Relaxed structures: Pt2PdB

In Pt2PdB, every Pd atom was replaced by Cu, Zn or Ag. Each began in the structure of Pt2PdB, and the atoms and the lattice relaxed within its symmetry.

Pt2PdB (Imma), relaxed in PBEsol:
{"group": "Imma", "cell": {"a": 5.465, "b": 7.575, "c": 5.086}, "sites": [["B", "4e", 0, 0.25, 0.5792], ["Pd", "4e", 0, 0.25, 0.177], ["Pt", "8g", 0.25, 0.0661, 0.75]]}

Pt2PdB (Imma), relaxed in HSE06:
{"group": "Imma", "cell": {"a": 5.569, "b": 7.772, "c": 4.995}, "sites": [["B", "4e", 0, 0.25, 0.6037], ["Pd", "4e", 0, 0.25, 0.1992], ["Pt", "8g", 0.25, 0.0708, 0.75]]}

Pt2PdB (Imma), relaxed in HSE12s:
{"group": "Imma", "cell": {"a": 5.6, "b": 7.87, "c": 4.923}, "sites": [["B", "4e", 0, 0.25, 0.6172], ["Pd", "4e", 0, 0.25, 0.2099], ["Pt", "8g", 0.25, 0.0725, 0.75]]}

Pt2CuB (Imma), relaxed in PBEsol:
{"group": "Imma", "cell": {"a": 5.423, "b": 7.15, "c": 5.133}, "sites": [["B", "4e", 0, 0.25, 0.435], ["Cu", "4e", 0, 0.25, 0.8445], ["Pt", "8g", 0.25, 0.0572, 0.25]]}

Pt2CuB (Imma), relaxed in HSE06:
{"group": "Imma", "cell": {"a": 5.454, "b": 7.271, "c": 5.149}, "sites": [["B", "4e", 0, 0.25, 0.4172], ["Cu", "4e", 0, 0.25, 0.8324], ["Pt", "8g", 0.25, 0.0594, 0.25]]}

Pt2CuB (Imma), relaxed in HSE12s:
{"group": "Imma", "cell": {"a": 5.455, "b": 7.312, "c": 5.142}, "sites": [["B", "4e", 0, 0.25, 0.408], ["Cu", "4e", 0, 0.25, 0.83], ["Pt", "8g", 0.25, 0.06, 0.25]]}

Pt2ZnB (Imma), unstable to distortion according to a learned potential, relaxed in PBEsol:
{"group": "Imma", "cell": {"a": 5.556, "b": 7.253, "c": 5.439}, "sites": [["B", "4e", 0, 0.25, 0.6627], ["Pt", "8g", 0.25, 0.0473, 0.75], ["Zn", "4e", 0, 0.25, 0.1333]]}

Pt2ZnB (Imma), unstable to distortion according to a learned potential, relaxed in HSE06:
{"group": "Imma", "cell": {"a": 5.583, "b": 7.323, "c": 5.504}, "sites": [["B", "4e", 0, 0.25, 0.6766], ["Pt", "8g", 0.25, 0.0497, 0.75], ["Zn", "4e", 0, 0.25, 0.1409]]}

Pt2ZnB (Imma), unstable to distortion according to a learned potential, relaxed in HSE12s:
{"group": "Imma", "cell": {"a": 5.577, "b": 7.318, "c": 5.499}, "sites": [["B", "4e", 0, 0.25, 0.6753], ["Pt", "8g", 0.25, 0.0504, 0.75], ["Zn", "4e", 0, 0.25, 0.1397]]}

Pt2AgB (Cmmm), unstable to distortion according to a learned potential, relaxed in PBEsol:
{"group": "Cmmm", "cell": {"a": 4.794, "b": 8.101, "c": 2.954}, "sites": [["Ag", "2a", 0, 0, 0], ["B", "2b", 0, 0.5, 0], ["Pt", "4j", 0, 0.3246, 0.5]]}

Pt2AgB (Cmmm), unstable to distortion according to a learned potential, relaxed in HSE06:
{"group": "Cmmm", "cell": {"a": 4.86, "b": 8.256, "c": 2.923}, "sites": [["Ag", "2a", 0, 0, 0], ["B", "2b", 0, 0.5, 0], ["Pt", "4j", 0, 0.3271, 0.5]]}

Pt2AgB (Cmmm), unstable to distortion according to a learned potential, relaxed in HSE12s:
{"group": "Cmmm", "cell": {"a": 4.869, "b": 8.24, "c": 2.921}, "sites": [["Ag", "2a", 0, 0, 0], ["B", "2b", 0, 0.5, 0], ["Pt", "4j", 0, 0.3276, 0.5]]}
